Relaxed structures from a DFT study of a neutral Sb atom on Si's site in Cl-covered Si(001)-2×1

They can include metastable forms and reference structures, such as a clean host or a free molecule. Learned potentials proposed many of the starting structures, and made any amorphous part.

A slab (Cl16H32SbSi223, net moment 1 μB), relaxed in r2SCAN+rVV10 with the first 64 atoms held:
272
Lattice="15.3748 0 0 0 15.3748 0 0 0 32.5" pbc="T T F"
H 1.133 1.922 6
H 2.711 1.922 6
H 4.977 1.922 6
H 6.554 1.922 6
H 8.82 1.922 6
H 10.398 1.922 6
H 12.664 1.922 6
H 14.242 1.922 6
H 1.133 5.766 6
H 2.711 5.766 6
H 4.977 5.766 6
H 6.554 5.766 6
H 8.82 5.766 6
H 10.398 5.766 6
H 12.664 5.766 6
H 14.242 5.766 6
H 1.133 9.609 6
H 2.711 9.609 6
H 4.977 9.609 6
H 6.554 9.609 6
H 8.82 9.609 6
H 10.398 9.609 6
H 12.664 9.609 6
H 14.242 9.609 6
H 1.133 13.453 6
H 2.711 13.453 6
H 4.977 13.453 6
H 6.554 13.453 6
H 8.82 13.453 6
H 10.398 13.453 6
H 12.664 13.453 6
H 14.242 13.453 6
Si 0 1.922 6.968
Si 3.844 1.922 6.968
Si 7.687 1.922 6.968
Si 11.531 1.922 6.968
Si 0 5.766 6.968
Si 3.844 5.766 6.968
Si 7.687 5.766 6.968
Si 11.531 5.766 6.968
Si 0 9.609 6.968
Si 3.844 9.609 6.968
Si 7.687 9.609 6.968
Si 11.531 9.609 6.968
Si 0 13.453 6.968
Si 3.844 13.453 6.968
Si 7.687 13.453 6.968
Si 11.531 13.453 6.968
Si 0 0 8.327
Si 3.844 0 8.327
Si 7.687 0 8.327
Si 11.531 0 8.327
Si 0 3.844 8.327
Si 3.844 3.844 8.327
Si 7.687 3.844 8.327
Si 11.531 3.844 8.327
Si 0 7.687 8.327
Si 3.844 7.687 8.327
Si 7.687 7.687 8.327
Si 11.531 7.687 8.327
Si 0 11.531 8.327
Si 3.844 11.531 8.327
Si 7.687 11.531 8.327
Si 11.531 11.531 8.327
Si 1.922 0 9.681
Si 5.766 0 9.687
Si 9.609 0 9.681
Si 13.453 0 9.687
Si 1.922 3.844 9.681
Si 5.766 3.844 9.687
Si 9.609 3.844 9.681
Si 13.453 3.844 9.687
Si 1.922 7.687 9.681
Si 5.766 7.687 9.687
Si 9.609 7.687 9.681
Si 13.453 7.687 9.687
Si 1.922 11.531 9.681
Si 5.766 11.531 9.687
Si 9.609 11.531 9.681
Si 13.453 11.531 9.687
Si 1.922 1.922 11.037
Si 5.766 1.922 11.048
Si 9.609 1.922 11.037
Si 13.453 1.922 11.048
Si 1.922 5.766 11.037
Si 5.766 5.766 11.048
Si 9.609 5.766 11.037
Si 13.453 5.766 11.048
Si 1.922 9.609 11.037
Si 5.766 9.609 11.048
Si 9.609 9.609 11.037
Si 13.453 9.609 11.048
Si 1.922 13.453 11.037
Si 5.766 13.453 11.048
Si 9.609 13.453 11.037
Si 13.453 13.453 11.047
Si 0.006 1.922 12.4
Si 3.837 1.922 12.402
Si 7.694 1.922 12.402
Si 11.525 1.922 12.401
Si 0.006 5.766 12.401
Si 3.837 5.766 12.402
Si 7.694 5.765 12.402
Si 11.525 5.766 12.401
Si 0.006 9.609 12.401
Si 3.837 9.609 12.402
Si 7.694 9.609 12.402
Si 11.525 9.609 12.401
Si 0.006 13.452 12.4
Si 3.837 13.453 12.402
Si 7.694 13.452 12.402
Si 11.525 13.453 12.401
Si 0.01 -0.001 13.757
Si 3.835 0 13.761
Si 7.698 0 13.761
Si 11.522 0 13.759
Si 0.009 3.844 13.76
Si 3.833 3.844 13.761
Si 7.697 3.844 13.761
Si 11.521 3.844 13.76
Si 0.009 7.687 13.76
Si 3.834 7.688 13.761
Si 7.697 7.687 13.761
Si 11.521 7.688 13.76
Si 0.009 11.53 13.76
Si 3.833 11.531 13.761
Si 7.697 11.53 13.761
Si 11.521 11.531 13.76
Si 1.921 0 15.137
Si 5.767 0 15.1
Si 9.611 0 15.14
Si 13.454 0 15.096
Si 1.921 3.844 15.14
Si 5.765 3.844 15.099
Si 9.61 3.844 15.141
Si 13.453 3.844 15.099
Si 1.921 7.687 15.14
Si 5.765 7.687 15.099
Si 9.61 7.687 15.141
Si 13.453 7.687 15.099
Si 1.921 11.53 15.14
Si 5.765 11.531 15.099
Si 9.61 11.531 15.141
Si 13.453 11.531 15.099
Si 13.454 1.921 16.447
Si 13.454 13.454 16.447
Si 1.92 1.921 16.505
Si 5.766 1.922 16.45
Si 9.611 1.922 16.508
Si 1.92 5.766 16.509
Si 5.765 5.765 16.45
Si 9.61 5.766 16.509
Si 13.452 5.766 16.45
Si 1.92 9.609 16.509
Si 5.765 9.609 16.45
Si 9.61 9.609 16.509
Si 13.452 9.609 16.45
Si 1.92 13.454 16.505
Si 5.766 13.452 16.45
Si 9.611 13.453 16.508
Si 3.872 1.921 17.834
Si 7.659 1.922 17.838
Si 11.565 1.921 17.837
Si 15.343 1.921 17.837
Si 3.873 5.766 17.838
Si 7.656 5.765 17.838
Si 11.562 5.766 17.84
Si 15.342 5.766 17.839
Si 3.873 9.609 17.838
Si 7.656 9.61 17.838
Si 11.562 9.609 17.84
Si 15.342 9.609 17.839
Si 3.872 13.453 17.834
Si 7.659 13.453 17.838
Si 11.565 13.453 17.837
Si 15.343 13.454 17.837
Si 3.885 0 19.193
Si 7.643 0 19.197
Si 11.577 0 19.196
Si 15.328 0 19.197
Si 3.885 3.841 19.193
Si 7.647 3.844 19.198
Si 11.58 3.842 19.197
Si 15.328 3.843 19.196
Si 3.887 7.687 19.199
Si 7.64 7.688 19.196
Si 11.575 7.688 19.201
Si 15.326 7.688 19.2
Si 3.885 11.533 19.194
Si 7.647 11.531 19.198
Si 11.579 11.532 19.198
Si 15.329 11.532 19.196
Si 1.921 0 20.462
Si 9.611 0 20.461
Si 1.919 3.843 20.462
Si 9.614 3.845 20.465
Si 1.919 7.687 20.464
Si 9.605 7.688 20.463
Si 1.919 11.532 20.462
Si 9.614 11.529 20.466
Si 5.762 0 20.641
Si 13.452 0 20.647
Si 5.765 3.836 20.638
Si 13.455 3.844 20.649
Si 5.765 7.688 20.647
Si 5.765 11.538 20.639
Si 13.455 11.531 20.649
Si 13.449 7.688 20.653
Si 1.92 1.922 21.79
Si 9.61 1.922 21.791
Si 1.915 5.765 21.79
Si 9.61 5.772 21.793
Si 1.915 9.61 21.79
Si 9.609 9.603 21.796
Si 1.92 13.453 21.79
Si 9.611 13.454 21.79
Si 5.761 1.919 22.036
Si 13.452 1.922 22.04
Si 5.756 5.757 22.027
Si 13.453 5.765 22.046
Si 5.757 9.617 22.029
Si 13.453 9.61 22.047
Si 5.761 13.456 22.036
Si 13.452 13.453 22.041
Si 7.776 5.696 23.245
Si 0.096 1.921 23.28
Si 3.745 1.921 23.28
Si 7.78 1.904 23.274
Si 11.434 1.921 23.282
Si 0.098 5.771 23.294
Si 3.745 5.758 23.27
Si 11.428 5.756 23.282
Si 0.098 9.604 23.294
Si 3.745 9.617 23.271
Si 11.429 9.619 23.283
Si 7.777 9.677 23.25
Si 0.096 13.454 23.28
Si 3.745 13.453 23.28
Si 7.78 13.472 23.273
Si 11.434 13.454 23.282
Si 0.713 0 24.495
Si 3.129 0 24.495
Si 8.402 0 24.496
Si 10.818 0 24.497
Si 0.712 3.842 24.496
Si 3.128 3.842 24.496
Si 8.39 3.812 24.487
Si 10.806 3.836 24.499
Si 0.745 7.687 24.512
Si 3.163 7.687 24.48
Si 10.931 7.687 24.528
Si 0.712 11.533 24.497
Si 3.128 11.532 24.496
Si 10.806 11.539 24.501
Si 8.389 11.565 24.489
Sb 8.288 7.687 24.919
Cl 0.006 0 26.428
Cl 3.837 0 26.427
Cl 7.692 0.002 26.427
Cl 11.525 0.001 26.429
Cl 0 3.839 26.428
Cl 3.832 3.849 26.429
Cl 7.664 3.887 26.411
Cl 11.497 3.851 26.437
Cl 3.955 7.687 26.381
Cl 11.857 7.686 26.358
Cl 0 11.536 26.428
Cl 3.832 11.526 26.429
Cl 7.66 11.503 26.411
Cl 11.497 11.524 26.438
Cl 0.119 7.687 26.472
Cl 8.296 7.733 27.407

A slab (Cl16H32SbSi223, net moment 0.9 μB), relaxed in r2SCAN+rVV10 with the first 64 atoms held:
272
Lattice="15.3748 0 0 0 15.3748 0 0 0 32.5" pbc="T T F"
H 1.133 1.922 6
H 2.711 1.922 6
H 4.977 1.922 6
H 6.554 1.922 6
H 8.82 1.922 6
H 10.398 1.922 6
H 12.664 1.922 6
H 14.242 1.922 6
H 1.133 5.766 6
H 2.711 5.766 6
H 4.977 5.766 6
H 6.554 5.766 6
H 8.82 5.766 6
H 10.398 5.766 6
H 12.664 5.766 6
H 14.242 5.766 6
H 1.133 9.609 6
H 2.711 9.609 6
H 4.977 9.609 6
H 6.554 9.609 6
H 8.82 9.609 6
H 10.398 9.609 6
H 12.664 9.609 6
H 14.242 9.609 6
H 1.133 13.453 6
H 2.711 13.453 6
H 4.977 13.453 6
H 6.554 13.453 6
H 8.82 13.453 6
H 10.398 13.453 6
H 12.664 13.453 6
H 14.242 13.453 6
Si 0 1.922 6.968
Si 3.844 1.922 6.968
Si 7.687 1.922 6.968
Si 11.531 1.922 6.968
Si 0 5.766 6.968
Si 3.844 5.766 6.968
Si 7.687 5.766 6.968
Si 11.531 5.766 6.968
Si 0 9.609 6.968
Si 3.844 9.609 6.968
Si 7.687 9.609 6.968
Si 11.531 9.609 6.968
Si 0 13.453 6.968
Si 3.844 13.453 6.968
Si 7.687 13.453 6.968
Si 11.531 13.453 6.968
Si 0 0 8.327
Si 3.844 0 8.327
Si 7.687 0 8.327
Si 11.531 0 8.327
Si 0 3.844 8.327
Si 3.844 3.844 8.327
Si 7.687 3.844 8.327
Si 11.531 3.844 8.327
Si 0 7.687 8.327
Si 3.844 7.687 8.327
Si 7.687 7.687 8.327
Si 11.531 7.687 8.327
Si 0 11.531 8.327
Si 3.844 11.531 8.327
Si 7.687 11.531 8.327
Si 11.531 11.531 8.327
Si 1.922 0 9.682
Si 5.766 0 9.687
Si 9.609 0 9.681
Si 13.453 0.001 9.686
Si 1.922 3.843 9.682
Si 5.766 3.843 9.687
Si 9.609 3.844 9.681
Si 13.453 3.844 9.687
Si 1.922 7.688 9.682
Si 5.766 7.687 9.687
Si 9.609 7.687 9.681
Si 13.453 7.688 9.687
Si 1.922 11.531 9.682
Si 5.766 11.531 9.687
Si 9.609 11.531 9.681
Si 13.453 11.531 9.686
Si 1.922 1.921 11.039
Si 5.766 1.922 11.048
Si 9.609 1.922 11.038
Si 13.453 1.922 11.048
Si 1.922 5.766 11.038
Si 5.766 5.766 11.048
Si 9.609 5.765 11.038
Si 13.453 5.765 11.047
Si 1.922 9.61 11.039
Si 5.766 9.609 11.048
Si 9.609 9.609 11.038
Si 13.453 9.61 11.048
Si 1.922 13.453 11.038
Si 5.766 13.452 11.047
Si 9.609 13.453 11.037
Si 13.451 13.454 11.046
Si 0.006 1.921 12.402
Si 3.839 1.921 12.402
Si 7.694 1.922 12.402
Si 11.525 1.921 12.402
Si 0.005 5.765 12.401
Si 3.838 5.765 12.402
Si 7.693 5.765 12.402
Si 11.525 5.765 12.402
Si 0.005 9.61 12.402
Si 3.839 9.609 12.402
Si 7.694 9.609 12.402
Si 11.525 9.609 12.402
Si 0.003 13.453 12.398
Si 3.839 13.452 12.402
Si 7.694 13.453 12.402
Si 11.524 13.453 12.401
Si 3.837 -0.001 13.761
Si 7.699 0 13.761
Si 11.521 -0.001 13.76
Si 0.008 3.844 13.76
Si 3.835 3.843 13.761
Si 7.698 3.844 13.761
Si 11.522 3.843 13.76
Si 0.008 7.687 13.76
Si 3.835 7.687 13.761
Si 7.698 7.687 13.761
Si 11.522 7.687 13.76
Si 0.007 11.534 13.758
Si 3.837 11.531 13.761
Si 7.698 11.531 13.761
Si 11.521 11.531 13.76
Si 0.008 15.373 13.759
Si 5.769 -0.002 15.102
Si 9.61 -0.001 15.141
Si 1.922 3.844 15.137
Si 5.766 3.843 15.1
Si 9.61 3.842 15.139
Si 13.452 3.844 15.101
Si 1.921 7.688 15.137
Si 5.767 7.688 15.1
Si 9.61 7.687 15.14
Si 13.452 7.686 15.1
Si 1.921 11.535 15.133
Si 5.768 11.532 15.102
Si 9.61 11.531 15.141
Si 13.451 11.531 15.1
Si 1.922 15.371 15.134
Si 13.452 15.373 15.099
Si 13.452 1.92 16.45
Si 13.451 9.609 16.45
Si 1.917 1.918 16.498
Si 5.768 1.922 16.452
Si 9.611 1.922 16.508
Si 1.92 5.766 16.504
Si 5.766 5.766 16.451
Si 9.612 5.764 16.508
Si 13.45 5.765 16.454
Si 1.916 9.614 16.497
Si 5.767 9.609 16.453
Si 9.611 9.608 16.508
Si 1.929 13.453 16.505
Si 5.772 13.453 16.457
Si 9.612 13.452 16.511
Si 13.454 13.452 16.452
Si 3.867 1.914 17.828
Si 7.662 1.917 17.842
Si 11.561 1.921 17.841
Si 15.345 1.916 17.834
Si 3.873 5.767 17.836
Si 7.658 5.764 17.838
Si 11.56 5.765 17.846
Si 15.344 5.764 17.838
Si 3.864 9.622 17.825
Si 7.661 9.61 17.842
Si 11.56 9.609 17.842
Si 15.343 9.609 17.834
Si 3.88 13.455 17.843
Si 7.663 13.451 17.847
Si 11.564 13.453 17.842
Si 15.351 13.451 17.832
Si 3.894 0.003 19.203
Si 7.653 0 19.206
Si 11.583 0.001 19.201
Si 3.87 3.835 19.182
Si 7.649 3.844 19.196
Si 11.576 3.842 19.203
Si 15.324 3.838 19.192
Si 3.868 7.701 19.179
Si 7.647 7.683 19.195
Si 11.573 7.688 19.205
Si 15.323 7.688 19.193
Si 3.894 11.532 19.201
Si 7.652 11.527 19.206
Si 11.582 11.53 19.201
Si 15.339 11.531 19.193
Si 15.339 15.369 19.192
Si 9.62 0 20.474
Si 1.912 3.836 20.461
Si 9.61 3.825 20.475
Si 1.911 7.693 20.46
Si 9.605 7.7 20.477
Si 1.927 11.532 20.465
Si 9.62 11.527 20.474
Si 1.926 15.373 20.465
Si 5.752 3.812 20.613
Si 13.453 3.842 20.65
Si 5.751 7.722 20.61
Si 5.772 11.534 20.649
Si 13.465 11.535 20.64
Si 13.467 15.366 20.639
Si 5.775 0 20.652
Si 13.453 7.685 20.65
Si 1.924 1.919 21.792
Si 9.63 1.916 21.815
Si 1.877 5.764 21.777
Si 9.677 5.761 21.782
Si 1.923 9.611 21.792
Si 9.625 9.61 21.814
Si 1.93 13.452 21.796
Si 9.626 13.451 21.799
Si 5.597 5.771 21.91
Si 13.475 1.911 22.03
Si 13.453 5.762 22.046
Si 13.472 9.615 22.031
Si 5.77 13.454 22.044
Si 13.468 13.451 22.037
Si 5.772 1.922 22.054
Si 5.767 9.612 22.051
Si 0.105 1.918 23.288
Si 3.748 1.915 23.281
Si 7.801 1.869 23.298
Si 11.471 1.896 23.285
Si 0.084 5.766 23.3
Si 3.685 5.764 23.266
Si 11.452 5.759 23.319
Si 0.104 9.613 23.287
Si 3.746 9.614 23.282
Si 11.466 9.626 23.285
Si 7.794 9.659 23.296
Si 11.456 13.447 23.284
Si 0.105 13.453 23.284
Si 3.755 13.451 23.288
Si 7.793 13.453 23.273
Sb 7.693 5.764 23.447
Si 0.718 3.84 24.506
Si 3.132 3.834 24.488
Si 10.915 3.801 24.529
Si 0.715 7.692 24.505
Si 3.129 7.693 24.488
Si 10.905 7.719 24.525
Si 0.719 11.534 24.501
Si 3.134 11.531 24.502
Si 10.834 11.536 24.504
Si 8.422 11.564 24.503
Si 8.427 15.339 24.504
Si 0.72 15.372 24.502
Si 3.135 15.371 24.501
Si 10.839 15.36 24.504
Si 8.524 7.903 24.647
Si 8.536 3.623 24.651
Cl 0.011 -0.001 26.435
Cl 3.846 0.006 26.435
Cl 11.682 3.84 26.437
Cl 3.894 3.861 26.403
Cl 3.886 7.663 26.405
Cl 11.661 7.684 26.437
Cl 0.011 11.533 26.435
Cl 3.847 11.521 26.435
Cl 11.535 11.527 26.441
Cl 7.705 11.563 26.434
Cl 7.707 15.338 26.434
Cl 11.537 15.37 26.442
Cl 0.047 3.839 26.453
Cl 0.039 7.695 26.45
Cl 7.853 3.689 26.582
Cl 7.836 7.827 26.577

A slab (Cl16H32SbSi223), relaxed in r2SCAN+rVV10 with the first 64 atoms held:
272
Lattice="15.3748 0 0 0 15.3748 0 0 0 32.5" pbc="T T F"
H 1.133 1.922 6
H 2.711 1.922 6
H 4.977 1.922 6
H 6.554 1.922 6
H 8.82 1.922 6
H 10.398 1.922 6
H 12.664 1.922 6
H 14.242 1.922 6
H 1.133 5.766 6
H 2.711 5.766 6
H 4.977 5.766 6
H 6.554 5.766 6
H 8.82 5.766 6
H 10.398 5.766 6
H 12.664 5.766 6
H 14.242 5.766 6
H 1.133 9.609 6
H 2.711 9.609 6
H 4.977 9.609 6
H 6.554 9.609 6
H 8.82 9.609 6
H 10.398 9.609 6
H 12.664 9.609 6
H 14.242 9.609 6
H 1.133 13.453 6
H 2.711 13.453 6
H 4.977 13.453 6
H 6.554 13.453 6
H 8.82 13.453 6
H 10.398 13.453 6
H 12.664 13.453 6
H 14.242 13.453 6
Si 0 1.922 6.968
Si 3.844 1.922 6.968
Si 7.687 1.922 6.968
Si 11.531 1.922 6.968
Si 0 5.766 6.968
Si 3.844 5.766 6.968
Si 7.687 5.766 6.968
Si 11.531 5.766 6.968
Si 0 9.609 6.968
Si 3.844 9.609 6.968
Si 7.687 9.609 6.968
Si 11.531 9.609 6.968
Si 0 13.453 6.968
Si 3.844 13.453 6.968
Si 7.687 13.453 6.968
Si 11.531 13.453 6.968
Si 0 0 8.327
Si 3.844 0 8.327
Si 7.687 0 8.327
Si 11.531 0 8.327
Si 0 3.844 8.327
Si 3.844 3.844 8.327
Si 7.687 3.844 8.327
Si 11.531 3.844 8.327
Si 0 7.687 8.327
Si 3.844 7.687 8.327
Si 7.687 7.687 8.327
Si 11.531 7.687 8.327
Si 0 11.531 8.327
Si 3.844 11.531 8.327
Si 7.687 11.531 8.327
Si 11.531 11.531 8.327
Si 1.922 0 9.681
Si 5.766 0 9.686
Si 9.609 0 9.681
Si 13.453 0.001 9.686
Si 1.922 3.844 9.681
Si 5.766 3.844 9.687
Si 9.609 3.844 9.681
Si 13.453 3.843 9.686
Si 1.922 7.688 9.682
Si 5.766 7.687 9.687
Si 9.609 7.688 9.682
Si 13.453 7.687 9.686
Si 1.922 11.531 9.681
Si 5.766 11.531 9.686
Si 9.609 11.531 9.681
Si 13.453 11.53 9.685
Si 1.921 1.922 11.039
Si 5.766 1.922 11.048
Si 9.61 1.922 11.038
Si 13.453 1.922 11.047
Si 1.921 5.766 11.038
Si 5.766 5.766 11.048
Si 9.61 5.765 11.038
Si 13.453 5.765 11.047
Si 1.921 9.609 11.039
Si 5.766 9.609 11.048
Si 9.61 9.609 11.039
Si 13.453 9.609 11.048
Si 1.922 13.453 11.038
Si 5.766 13.453 11.047
Si 9.61 13.453 11.038
Si 13.453 13.453 11.044
Si 0.005 1.922 12.403
Si 3.838 1.921 12.402
Si 7.693 1.921 12.402
Si 11.526 1.921 12.402
Si 0.005 5.766 12.402
Si 3.838 5.765 12.402
Si 7.694 5.766 12.402
Si 11.526 5.765 12.402
Si 0.005 9.61 12.403
Si 3.838 9.61 12.403
Si 7.693 9.61 12.403
Si 11.526 9.609 12.403
Si 0.004 13.453 12.399
Si 3.838 13.452 12.401
Si 7.693 13.453 12.401
Si 11.527 13.452 12.399
Si 3.834 -0.001 13.76
Si 7.697 -0.001 13.761
Si 0.008 3.844 13.761
Si 3.834 3.843 13.76
Si 7.698 3.844 13.76
Si 11.523 3.844 13.761
Si 0.008 7.687 13.761
Si 3.833 7.687 13.761
Si 7.698 7.688 13.76
Si 11.523 7.686 13.761
Si 0.007 11.533 13.759
Si 3.834 11.531 13.761
Si 7.697 11.532 13.761
Si 11.524 11.532 13.759
Si 0.007 15.373 13.759
Si 11.525 15.372 13.759
Si 13.453 -0.001 15.102
Si 1.921 3.843 15.139
Si 5.766 3.842 15.099
Si 9.61 3.843 15.139
Si 13.453 3.843 15.103
Si 1.921 7.688 15.139
Si 5.765 7.689 15.099
Si 9.61 7.688 15.139
Si 13.453 7.687 15.103
Si 1.919 11.536 15.135
Si 5.766 11.533 15.101
Si 9.611 11.535 15.135
Si 13.453 11.531 15.102
Si 1.92 15.37 15.135
Si 5.766 15.372 15.101
Si 9.612 15.37 15.135
Si 5.766 5.766 16.449
Si 1.914 1.917 16.501
Si 5.766 1.921 16.452
Si 9.619 1.916 16.501
Si 13.453 1.922 16.455
Si 1.918 5.766 16.508
Si 9.613 5.765 16.508
Si 13.453 5.765 16.456
Si 1.913 9.615 16.501
Si 5.765 9.61 16.452
Si 9.618 9.614 16.501
Si 13.453 9.609 16.455
Si 1.922 13.453 16.51
Si 5.766 13.453 16.458
Si 9.61 13.453 16.51
Si 13.453 13.453 16.455
Si 3.865 1.908 17.828
Si 7.667 1.904 17.827
Si 11.563 1.921 17.843
Si 15.344 1.919 17.843
Si 3.874 5.768 17.835
Si 7.657 5.763 17.835
Si 11.561 5.767 17.845
Si 15.345 5.764 17.845
Si 3.865 9.627 17.828
Si 7.666 9.623 17.828
Si 11.562 9.612 17.843
Si 15.343 9.61 17.844
Si 3.872 13.455 17.845
Si 7.659 13.451 17.845
Si 11.559 13.454 17.842
Si 15.347 13.451 17.842
Si 3.886 0.001 19.208
Si 11.577 0 19.203
Si 3.856 3.833 19.177
Si 7.677 3.829 19.176
Si 11.58 3.844 19.203
Si 15.326 3.841 19.203
Si 3.854 7.702 19.176
Si 7.675 7.697 19.177
Si 11.58 7.689 19.203
Si 15.326 7.686 19.203
Si 3.885 11.535 19.207
Si 7.646 11.53 19.208
Si 11.576 11.534 19.202
Si 15.329 11.531 19.203
Si 7.647 15.371 19.207
Si 15.331 15.372 19.202
Si 1.92 -0.001 20.474
Si 1.912 3.837 20.481
Si 9.618 3.836 20.481
Si 1.913 7.694 20.481
Si 9.619 7.693 20.481
Si 1.918 11.533 20.474
Si 9.612 11.532 20.474
Si 9.613 15.372 20.474
Si 5.768 3.686 20.552
Si 5.763 7.846 20.552
Si 13.453 11.536 20.649
Si 13.454 15.37 20.649
Si 13.454 3.841 20.658
Si 13.452 7.69 20.658
Si 5.766 11.545 20.655
Si 5.766 15.361 20.655
Si 1.915 1.918 21.81
Si 9.619 1.917 21.81
Si 1.876 5.766 21.801
Si 9.655 5.765 21.801
Si 1.913 9.614 21.81
Si 9.617 9.613 21.81
Si 1.919 13.454 21.804
Si 9.613 13.452 21.804
Si 13.454 1.913 22.041
Si 13.452 9.618 22.041
Si 13.453 13.453 22.049
Si 5.767 1.884 22.077
Sb 5.765 5.766 22.093
Si 13.453 5.765 22.053
Si 5.765 9.648 22.078
Si 5.766 13.453 22.059
Si 0.086 1.912 23.295
Si 3.735 1.913 23.304
Si 7.798 1.917 23.305
Si 11.448 1.907 23.294
Si 0.077 5.767 23.316
Si 11.455 5.764 23.315
Si 0.083 9.624 23.294
Si 3.733 9.614 23.304
Si 7.796 9.618 23.304
Si 11.446 9.618 23.295
Si 0.094 13.455 23.293
Si 3.744 13.452 23.292
Si 7.788 13.454 23.292
Si 11.438 13.45 23.292
Si 3.565 5.766 23.42
Si 7.966 5.765 23.42
Si 0.671 3.828 24.527
Si 10.864 3.824 24.526
Si 0.666 7.707 24.527
Si 10.862 7.703 24.527
Si 0.708 11.539 24.513
Si 3.122 11.54 24.516
Si 8.408 11.542 24.516
Si 10.823 11.535 24.513
Si 0.709 15.37 24.513
Si 3.124 15.363 24.516
Si 8.409 15.366 24.516
Si 10.824 15.366 24.513
Si 3.08 3.788 24.572
Si 8.455 3.79 24.573
Si 3.077 7.742 24.573
Si 8.453 7.744 24.571
Cl 0.009 0.002 26.45
Cl 0.005 11.534 26.449
Cl 3.836 11.54 26.447
Cl 7.694 11.54 26.448
Cl 11.525 11.526 26.449
Cl 3.838 15.364 26.448
Cl 7.697 15.368 26.448
Cl 11.528 15.371 26.449
Cl 3.805 3.808 26.496
Cl 7.731 3.808 26.498
Cl 11.577 3.834 26.457
Cl 15.339 3.84 26.46
Cl 3.8 7.721 26.498
Cl 7.73 7.723 26.497
Cl 11.574 7.69 26.458
Cl 15.33 7.696 26.458
